Relaxed point defects in AlB2 (P6/mmm)

Each is one defect in a periodic cell, named by the atoms that it adds and removes. Nearby atoms may have rearranged, and its site needn't be the most stable one. Unless it was free, the lattice is the bulk crystal's, which may come from another functional.

One interstitial H atom (Al16B32H), relaxed in PBEsol with the lattice free:
49
Lattice="-6.0014 -5.2037 0.0002 -6.0014 5.2037 -0.0002 0 5.204 -6.5703" pbc="T T T"
Al -5.994 5.204 -6.569
Al -3.003 5.204 -6.569
B -8.997 1.732 -4.95
B -6.01 1.739 -5.005
B -2.987 1.739 -5.005
B -5.996 3.467 -4.95
B -3.002 3.467 -4.95
B -10.5 4.319 -4.999
B -4.499 4.342 -4.952
B -6.002 6.936 -4.95
B -7.5 0.86 -4.947
B -8.995 3.461 -4.949
B -7.494 4.33 -4.933
B -1.504 4.33 -4.933
B -7.499 6.064 -4.948
B -4.499 6.074 -4.922
B -6.004 8.665 -4.949
B -4.499 0.863 -4.828
H -4.499 0.881 -3.488
Al -6.101 -0.072 -3.27
Al -9.013 0.015 -3.289
Al -10.5 2.613 -3.309
Al -7.475 2.576 -3.314
Al -1.523 2.576 -3.314
Al -4.499 2.726 -3.291
Al -8.898 5.132 -3.271
Al -5.987 5.219 -3.289
B -6.002 -3.47 -1.666
B -6.003 -1.745 -1.656
B -7.503 0.863 -1.652
B -1.495 0.863 -1.652
B -8.997 1.734 -1.666
B -5.995 1.727 -1.651
B -3.003 1.727 -1.651
B -8.996 3.458 -1.657
B -5.996 3.464 -1.655
B -3.001 3.464 -1.655
B -7.507 -0.876 -1.628
B -4.499 -0.871 -1.642
B -10.5 0.869 -1.64
B -4.499 0.858 -1.609
B -7.492 4.328 -1.628
B -4.499 4.339 -1.647
Al -7.496 -2.616 -0.024
Al -4.499 -2.599 -0.025
Al -8.997 -0.006 -0.008
Al -7.503 2.587 -0.024
Al -4.499 2.602 -0.016
Al -6.002 5.198 -0.008
